Relaxed surfaces of AlScHfZr (Pmmm)

Miller indices refer to the conventional cell with roughly a = 4.4 Å, b = 4.4 Å, c = 4.3 Å. A slab's termination, or an adsorbate's site, needn't be the most stable one. Unless it was free, the lattice is the bulk crystal's, which may come from another functional.

A (001) slab (4 Al, 4 Hf, 4 Sc and 4 Zr atoms), relaxed in r2SCAN with the first 8 atoms held:
16
Lattice="4.3379 0 0 0 4.3699 0 0 0 30.2776" pbc="T T F"
Hf 2.169 0 11.865
Zr 0 2.185 11.865
Al 0 0 14.048
Sc 2.169 2.185 14.048
Hf 2.169 0 16.23
Zr 0 2.185 16.23
Al 0 0 18.413
Sc 2.169 2.185 18.413
Zr 0 2.185 7.481
Hf 2.169 0 7.604
Al 0 0 9.606
Sc 2.169 2.185 9.664
Hf 2.169 0 20.684
Zr 0 2.185 20.658
Al 0 0 22.611
Sc 2.169 2.185 22.908

A (100) slab (4 Al, 4 Hf, 4 Sc and 4 Zr atoms), relaxed in r2SCAN with the first 8 atoms held:
16
Lattice="4.365 0 0 0 4.3379 0 0 0 30.2945" pbc="T T F"
Zr 2.183 0 11.87
Sc 0 2.169 11.87
Al 0 0 14.055
Hf 2.183 2.169 14.055
Zr 2.183 0 16.24
Sc 0 2.169 16.24
Al 0 0 18.425
Hf 2.183 2.169 18.425
Sc 0 2.169 7.51
Zr 2.183 0 7.632
Al 0 0 9.611
Hf 2.183 2.169 9.647
Zr 2.183 0 20.684
Sc 0 2.169 20.661
Al 0 0 22.682
Hf 2.183 2.169 22.797

A (010) slab (4 Al, 4 Hf, 4 Sc and 4 Zr atoms), relaxed in r2SCAN with the first 8 atoms held:
16
Lattice="4.365 0 0 0 4.3699 0 0 0 30.1828" pbc="T T F"
Hf 2.183 0 11.838
Sc 0 2.185 11.838
Al 0 0 14.007
Zr 2.183 2.185 14.007
Hf 2.183 0 16.176
Sc 0 2.185 16.176
Al 0 0 18.345
Zr 2.183 2.185 18.345
Sc 0 2.185 7.467
Hf 2.183 0 7.638
Al 0 0 9.6
Zr 2.183 2.185 9.627
Hf 2.183 0 20.581
Sc 0 2.185 20.564
Al 0 0 22.541
Zr 2.183 2.185 22.708

A (111) slab (6 Al, 6 Hf, 6 Sc and 6 Zr atoms), relaxed in r2SCAN:
24
Lattice="6.154 0 0 3.0962 5.3445 0 0 0 27.5791" pbc="T T F"
Sc 4.648 2.709 7.355
Al 6.159 0.012 7.579
Zr 7.678 2.724 7.553
Hf 6.188 5.337 7.598
Zr 4.584 0.906 9.988
Hf 3.067 3.551 9.961
Al 6.151 3.57 9.963
Sc 1.521 0.901 10.05
Al 3.06 1.802 12.531
Sc 7.71 4.49 12.522
Hf 6.141 1.817 12.563
Zr 4.614 4.475 12.556
Hf 3.033 0.015 15.017
Al 6.114 0.029 15.048
Zr 7.656 2.701 15.023
Sc 4.56 2.686 15.057
Sc 1.498 0.931 17.529
Zr 4.589 0.926 17.592
Hf 3.049 3.625 17.618
Al 6.119 3.606 17.616
Al 3.015 1.82 20.001
Hf 6.081 1.839 19.981
Zr 4.591 4.453 20.026
Sc 7.621 4.467 20.224
